Relaxed structures: Fm-3m ZrB12(110) on Pnma GdGaO3(100)

1 cell of ZrB12(110) on 1 of GdGaO3(100), with [1-10] along [001]; the film is strained by +2.6% and +1.2% in the plane and −0.4% along its normal. The learned potential PET-MAD placed the film on the substrate, for up to three pairs of terminations. DFT then relaxed up to 6 Å on each side of the interface, with the rest of the substrate held and the rest of the film rigid, and the same atoms of each slab alone.

The interface (48 B, 14 Ga, 14 Gd, 42 O and 4 Zr atoms), relaxed in r2SCAN+rVV10:
122
Lattice="5.2852 0 0 0 7.5784 0 0 0 43.2" pbc="T T F"
O 3.55 0.148 7.224
O 3.549 3.644 7.221
O 0.559 1.896 7.834
Gd 2.801 5.686 7.852
Ga 5.169 0.13 8.189
Ga 5.168 3.662 8.187
O 4.969 5.684 8.185
Gd 2.694 1.897 8.312
O 1.566 4.185 9.154
O 1.566 7.183 9.153
O 4.279 0.395 9.856
O 4.276 3.39 9.853
Gd 0.147 5.684 10.47
O 2.079 1.895 10.624
Ga 2.631 0.022 10.823
Ga 2.631 3.769 10.823
O 3.182 5.684 10.952
Gd 5.202 1.895 11.236
O 1.068 4.203 11.958
O 1.069 7.164 11.959
O 3.69 0.392 12.495
O 3.69 3.397 12.495
Gd 2.554 5.684 13.253
O 0.527 1.895 13.434
Ga 0 0 13.6
Ga 0 3.789 13.6
O 4.758 5.684 13.766
Gd 2.731 1.895 13.948
O 1.595 4.181 14.706
O 1.595 7.186 14.706
O 4.238 0.392 15.259
O 4.238 3.397 15.259
Gd 0.088 5.684 16.017
O 2.115 1.895 16.199
Ga 2.643 0 16.365
Ga 2.643 3.789 16.365
O 3.17 5.684 16.53
Gd 5.197 1.895 16.712
O 1.048 4.181 17.47
O 1.048 7.186 17.47
O 3.69 0.392 18.024
O 3.69 3.397 18.024
Gd 2.554 5.684 18.781
O 0.527 1.895 18.963
Ga 0 0 19.129
Ga 0 3.789 19.129
O 4.758 5.684 19.295
Gd 2.731 1.895 19.477
O 1.595 4.181 20.234
O 1.595 7.186 20.234
O 4.242 0.425 20.796
O 4.212 3.441 20.756
Gd 0.096 5.643 21.536
O 2.154 1.867 21.789
Ga 2.636 3.83 21.91
Ga 2.655 7.552 21.866
O 3.197 5.718 22.064
Gd 5.204 2.02 22.225
O 1.076 4.191 23.002
O 1.04 7.107 22.992
O 3.698 3.472 23.504
O 3.672 0.265 23.654
Gd 2.499 5.654 24.336
O 0.424 1.879 24.383
Ga 0.011 7.524 24.541
Gd 2.615 1.933 24.793
Ga 5.088 3.603 25.154
O 4.683 5.619 25.211
O 1.567 7.532 25.584
O 1.855 4.045 25.866
B 4.107 5.767 26.675
B 4.192 2.761 26.842
B 1.215 0.262 26.972
B 2.484 5.187 27.035
B 2.497 3.142 27.054
B 5.07 1.394 27.541
B 5.027 6.937 27.556
B 1.61 1.781 27.769
B 3.728 4.169 27.765
B 1.493 6.419 27.915
B 2.478 0.334 28.466
B 4.206 0.37 28.661
Zr 0.882 4.1 28.872
B 5.202 1.64 29.415
B 5.256 6.609 29.365
B 1.691 1.636 29.515
B 3.545 4.159 29.457
B 1.72 6.657 29.587
B 2.597 2.858 30.325
B 4.384 2.852 30.326
B 2.618 5.429 30.348
B 4.402 5.448 30.324
B 0.773 0.353 30.362
B 1.706 4.141 31.195
B 5.266 4.146 31.204
Zr 3.377 0.385 31.289
B 0.808 0.358 32.071
B 2.584 2.889 32.112
B 4.373 2.874 32.12
B 2.585 5.404 32.11
B 4.374 5.419 32.12
B 1.694 1.683 32.902
B 1.695 6.611 32.899
B 5.208 1.663 32.969
B 3.516 4.146 33.036
B 5.21 6.629 32.97
Zr 0.896 4.153 33.566
B 2.521 0.357 33.741
B 4.252 0.358 33.719
B 1.636 1.694 34.67
B 1.638 6.6 34.668
B 5.113 1.445 34.816
B 3.643 4.143 34.776
B 5.114 6.845 34.813
B 0.978 0.358 35.518
B 2.53 2.832 35.616
B 2.529 5.455 35.607
B 4.21 2.697 35.662
B 4.211 5.589 35.657
Zr 3.272 0.355 36.023
B 1.531 4.142 36.044
B 5.111 4.145 35.956

The strained slab of Fm-3m ZrB12(110) alone (48 B and 4 Zr atoms), relaxed in r2SCAN+rVV10:
52
Lattice="5.2852 0 0 0 7.5784 0 0 0 22.4" pbc="T T F"
B 4.386 3.264 6.63
B 4.386 5.016 6.631
B 2.823 2.706 6.732
B 2.822 5.573 6.734
B 0.495 0.351 6.831
B 1.762 1.541 7.234
B 1.762 6.739 7.234
B 5.245 1.87 7.3
B 5.244 6.41 7.301
B 3.152 4.139 7.554
B 4.425 0.351 7.98
B 2.715 0.351 8.099
Zr 0.902 4.141 8.332
B 1.802 1.481 9.149
B 5.272 1.681 9.089
B 5.271 6.599 9.09
B 1.802 6.799 9.148
B 3.282 4.14 9.235
B 0.697 0.351 9.986
B 2.621 2.722 10.01
B 4.394 2.876 9.957
B 4.394 5.404 9.957
B 2.62 5.557 10.009
B 1.768 4.14 10.732
B 0.016 4.14 10.804
Zr 3.448 0.35 11.002
B 0.812 0.351 11.715
B 2.589 2.883 11.756
B 4.378 2.867 11.765
B 2.59 5.398 11.755
B 4.378 5.412 11.764
B 1.698 1.677 12.547
B 1.699 6.605 12.543
B 5.212 1.657 12.613
B 5.214 6.623 12.615
B 3.521 4.14 12.68
Zr 0.901 4.147 13.21
B 2.526 0.35 13.386
B 4.257 0.352 13.363
B 1.641 1.687 14.314
B 1.643 6.594 14.312
B 3.648 4.137 14.42
B 5.117 1.439 14.46
B 5.118 6.839 14.458
B 0.982 0.351 15.162
B 4.215 2.691 15.306
B 2.534 2.826 15.261
B 2.534 5.449 15.251
B 4.215 5.583 15.301
B 5.116 4.139 15.6
Zr 3.277 0.349 15.667
B 1.536 4.136 15.689

The interface (48 B, 14 Ga, 14 Gd, 42 O and 4 Zr atoms), relaxed in r2SCAN+rVV10:
122
Lattice="5.2852 0 0 0 7.5784 0 0 0 43.2" pbc="T T F"
O 3.55 0.148 6.943
O 3.549 3.644 6.941
O 0.559 1.896 7.554
Gd 2.801 5.686 7.572
Ga 5.169 0.13 7.908
Ga 5.168 3.662 7.906
O 4.969 5.684 7.904
Gd 2.694 1.897 8.031
O 1.566 4.185 8.873
O 1.566 7.183 8.873
O 4.279 0.395 9.576
O 4.276 3.39 9.573
Gd 0.147 5.684 10.189
O 2.079 1.895 10.344
Ga 2.631 0.022 10.542
Ga 2.631 3.769 10.543
O 3.182 5.684 10.671
Gd 5.202 1.895 10.955
O 1.068 4.203 11.677
O 1.069 7.164 11.678
O 3.69 0.392 12.214
O 3.69 3.397 12.214
Gd 2.554 5.684 12.972
O 0.527 1.895 13.154
Ga 0 0 13.32
Ga 0 3.789 13.32
O 4.758 5.684 13.486
Gd 2.731 1.895 13.668
O 1.595 4.181 14.425
O 1.595 7.186 14.425
O 4.238 0.392 14.979
O 4.238 3.397 14.979
Gd 0.088 5.684 15.736
O 2.115 1.895 15.918
Ga 2.643 0 16.084
Ga 2.643 3.789 16.084
O 3.17 5.684 16.25
Gd 5.197 1.895 16.432
O 1.048 4.181 17.189
O 1.048 7.186 17.189
O 3.69 0.392 17.743
O 3.69 3.397 17.743
Gd 2.554 5.684 18.5
O 0.527 1.895 18.682
Ga 0 0 18.848
Ga 0 3.789 18.848
O 4.758 5.684 19.014
Gd 2.731 1.895 19.196
O 1.595 4.181 19.953
O 1.595 7.186 19.953
O 4.224 0.408 20.488
O 4.228 3.38 20.494
Gd 0.108 5.68 21.291
O 2.172 1.897 21.576
Ga 2.657 3.838 21.589
Ga 2.657 7.531 21.587
O 3.2 5.683 21.729
Gd 5.189 1.885 21.96
O 1.108 4.199 22.716
O 1.102 7.173 22.706
O 3.714 0.227 23.287
O 3.72 3.571 23.297
Gd 2.37 5.695 23.946
O 0.322 1.893 24.15
Gd 2.486 1.895 24.238
Ga 4.935 0.255 24.937
Ga 4.936 3.522 24.91
O 4.555 5.723 25.108
O 1.469 4.224 25.63
O 1.484 7.174 25.625
B 3.647 1.008 26.332
B 3.638 2.829 26.343
B 4.764 5.606 26.419
B 1.969 0.642 26.531
B 1.954 3.173 26.53
B 0.87 1.906 27.261
B 4.439 1.911 27.503
Zr 2.311 5.686 27.587
B 3.356 0.504 28.011
B 3.362 3.302 28.031
B 5.128 5.68 28.005
B 1.64 0.635 28.237
B 1.645 3.173 28.242
B 4.184 6.89 28.931
B 2.712 1.901 28.997
B 0.709 4.394 28.988
B 4.188 4.486 28.952
B 0.706 6.989 28.98
B 1.604 5.694 29.866
B 3.317 5.694 29.893
Zr 0.048 1.914 29.953
B 2.643 1.903 30.687
B 0.753 4.421 30.774
B 4.239 4.432 30.761
B 0.751 6.966 30.77
B 4.24 6.958 30.752
B 1.673 0.61 31.538
B 1.674 3.196 31.536
B 3.439 0.595 31.634
B 3.441 3.212 31.633
B 5.144 5.693 31.63
Zr 2.37 5.698 32.29
B 0.828 1.905 32.38
B 4.399 1.904 32.381
B 1.76 0.635 33.29
B 1.76 3.175 33.287
B 5.083 5.694 33.33
B 3.563 0.771 33.475
B 3.562 3.041 33.473
B 0.92 4.395 34.088
B 0.919 6.993 34.097
B 2.507 1.905 34.351
B 4.532 4.311 34.37
B 4.529 7.081 34.369
Zr 0.037 1.913 34.687
B 3.644 5.696 34.723
B 1.922 5.69 34.806
B 0.804 4.773 35.822
B 0.809 6.598 35.832
B 2.046 1.901 36.06
B 1.465 0.422 36.311
B 1.469 3.378 36.317

The strained slab of Fm-3m ZrB12(110) alone (48 B and 4 Zr atoms), relaxed in r2SCAN+rVV10:
52
Lattice="5.2852 0 0 0 7.5784 0 0 0 24" pbc="T T F"
B 3.15 1.451 7.047
B 1.757 2.478 7.035
B 3.186 3.142 7.24
B 1.679 0.651 7.31
B 0.691 6.891 7.583
B 0.637 1.946 8.052
B 4.284 2.05 8.06
Zr 2.678 5.719 8.303
B 0.089 5.893 8.728
B 3.316 0.699 8.759
B 1.77 3.239 8.842
B 3.508 3.418 8.915
B 1.63 0.884 9.081
B 0.927 4.531 9.642
B 4.275 7.097 9.628
B 4.395 4.641 9.69
B 2.775 2.075 9.819
B 0.78 7.199 9.818
B 1.767 5.836 10.571
B 3.479 5.866 10.61
Zr 0.054 2.195 10.72
B 2.731 2.067 11.456
B 0.9 4.568 11.471
B 4.385 4.605 11.501
B 4.406 7.155 11.456
B 0.916 7.101 11.556
B 1.802 0.774 12.283
B 1.803 3.361 12.281
B 3.568 0.759 12.379
B 3.569 3.376 12.378
B 5.272 5.857 12.375
Zr 2.499 5.862 13.035
B 0.956 2.069 13.125
B 4.528 2.069 13.126
B 1.888 0.799 14.035
B 1.888 3.339 14.032
B 5.211 5.858 14.075
B 3.692 0.935 14.22
B 3.69 3.205 14.218
B 1.049 4.559 14.833
B 1.048 7.157 14.842
B 2.636 2.07 15.097
B 4.66 4.476 15.115
B 4.657 7.245 15.114
Zr 0.166 2.077 15.432
B 3.773 5.861 15.468
B 2.051 5.854 15.551
B 0.933 4.937 16.567
B 0.938 6.763 16.577
B 2.175 2.066 16.805
B 1.594 0.586 17.056
B 1.598 3.543 17.062

The interface (48 B, 14 Ga, 14 Gd, 42 O and 4 Zr atoms), relaxed in r2SCAN+rVV10:
122
Lattice="5.2852 0 0 0 7.5784 0 0 0 43.2" pbc="T T F"
O 3.55 0.148 7.201
O 3.549 3.644 7.199
O 0.559 1.896 7.812
Gd 2.801 5.686 7.83
Ga 5.169 0.13 8.166
Ga 5.168 3.662 8.164
O 4.969 5.684 8.162
Gd 2.694 1.897 8.289
O 1.566 4.185 9.131
O 1.566 7.183 9.13
O 4.279 0.395 9.834
O 4.276 3.39 9.831
Gd 0.147 5.684 10.447
O 2.079 1.895 10.601
Ga 2.631 0.022 10.8
Ga 2.631 3.769 10.8
O 3.182 5.684 10.929
Gd 5.202 1.895 11.213
O 1.068 4.203 11.935
O 1.069 7.164 11.936
O 3.69 0.392 12.472
O 3.69 3.397 12.472
Gd 2.554 5.684 13.23
O 0.527 1.895 13.412
Ga 0 0 13.578
Ga 0 3.789 13.578
O 4.758 5.684 13.743
Gd 2.731 1.895 13.925
O 1.595 4.181 14.683
O 1.595 7.186 14.683
O 4.238 0.392 15.237
O 4.238 3.397 15.237
Gd 0.088 5.684 15.994
O 2.115 1.895 16.176
Ga 2.643 0 16.342
Ga 2.643 3.789 16.342
O 3.17 5.684 16.508
Gd 5.197 1.895 16.69
O 1.048 4.181 17.447
O 1.048 7.186 17.447
O 3.69 0.392 18.001
O 3.69 3.397 18.001
Gd 2.554 5.684 18.758
O 0.527 1.895 18.94
Ga 0 0 19.106
Ga 0 3.789 19.106
O 4.758 5.684 19.272
Gd 2.731 1.895 19.454
O 1.595 4.181 20.211
O 1.595 7.186 20.211
O 4.261 0.408 20.759
O 4.202 3.435 20.783
Gd 0.099 5.709 21.538
O 2.121 1.862 21.712
Ga 2.681 7.541 21.847
Ga 2.592 3.775 21.856
O 3.203 5.652 22.096
Gd 5.197 2.033 22.248
O 1.029 4.193 22.861
O 1.177 7.163 23.118
O 3.773 0.374 23.421
O 3.489 3.324 23.761
Gd 2.461 5.375 24.305
O 0.507 2.08 24.39
Ga 5.2 7.547 24.551
Gd 2.525 1.507 24.919
O 4.862 5.483 24.979
Ga 4.935 3.582 25.184
O 1.569 3.928 26.111
O 2.376 6.841 26.06
B 2.137 2.855 27.004
B 3.881 2.883 27.011
Zr 0.267 6.676 27.002
B 4.758 1.465 27.394
B 2.774 6.747 27.446
B 1.17 1.574 27.53
B 1.091 4.338 27.52
B 4.643 4.314 27.567
B 3.804 0.312 28.275
B 0.121 2.894 28.273
B 3.749 5.541 28.333
B 1.968 5.472 28.424
B 2.021 0.453 28.481
B 4.641 6.742 29.348
Zr 2.838 3.046 29.416
B 1.066 6.74 29.371
B 0.144 2.943 30.013
B 3.674 0.477 30.07
B 3.718 5.456 30.139
B 1.913 0.444 30.216
B 1.933 5.438 30.186
B 4.54 1.67 30.911
B 1.079 4.191 30.938
B 4.561 4.229 30.933
B 1.059 1.693 30.951
B 2.835 6.741 31.042
B 1.993 2.943 31.84
B 3.7 2.944 31.841
Zr 0.203 6.732 31.839
B 4.591 1.621 32.706
B 1.097 1.684 32.731
B 1.095 4.205 32.727
B 4.587 4.266 32.707
B 2.823 6.732 32.727
B 0.082 2.945 33.541
B 3.762 0.436 33.606
B 1.986 0.494 33.561
B 1.986 5.391 33.558
B 3.76 5.451 33.609
Zr 2.868 2.947 34.223
B 4.738 6.732 34.408
B 1.184 6.731 34.582
B 1.982 0.651 35.341
B 5.111 2.947 35.266
B 1.989 5.232 35.332
B 3.819 0.147 35.53
B 3.819 5.747 35.54
B 4.859 1.393 35.919
B 4.865 4.504 35.922
B 2.42 6.732 35.947
B 1.143 2.084 35.985
B 1.145 3.808 35.985

The strained slab of Fm-3m ZrB12(110) alone (48 B and 4 Zr atoms), relaxed in r2SCAN+rVV10:
52
Lattice="5.2852 0 0 0 7.5784 0 0 0 22.4" pbc="T T F"
B 2.035 2.892 6.739
Zr 0.185 6.847 6.693
B 3.663 3.148 6.813
B 4.52 1.658 7.08
B 0.877 1.797 7.054
B 4.565 4.538 7.085
B 2.467 6.912 7.143
B 0.945 4.354 7.304
B 3.603 0.394 7.926
B 5.101 3.121 8.001
B 3.607 5.845 7.956
B 1.821 0.677 8.058
B 1.833 5.59 8.119
B 0.928 6.936 8.991
B 4.494 6.932 9.028
Zr 2.57 3.287 9.183
B 5.225 3.156 9.72
B 1.761 0.699 9.828
B 3.539 0.669 9.774
B 3.525 5.666 9.814
B 1.747 5.662 9.899
B 0.885 1.914 10.627
B 4.368 1.873 10.622
B 4.352 4.442 10.629
B 0.867 4.427 10.655
B 2.64 6.97 10.73
B 1.788 3.157 11.537
B 3.495 3.157 11.537
Zr 5.283 6.946 11.535
B 4.386 1.834 12.402
B 0.891 1.898 12.428
B 0.889 4.418 12.424
B 4.382 4.479 12.404
B 2.618 6.945 12.423
B 5.162 3.158 13.238
B 3.557 0.649 13.302
B 1.78 0.707 13.258
B 1.781 5.605 13.255
B 3.554 5.664 13.305
Zr 2.663 3.161 13.919
B 4.532 6.945 14.105
B 0.978 6.944 14.279
B 1.777 0.865 15.037
B 4.906 3.16 14.963
B 1.784 5.445 15.029
B 3.613 0.36 15.226
B 3.614 5.961 15.236
B 4.654 1.606 15.615
B 4.66 4.717 15.618
B 2.214 6.946 15.644
B 0.937 2.297 15.681
B 0.94 4.022 15.681
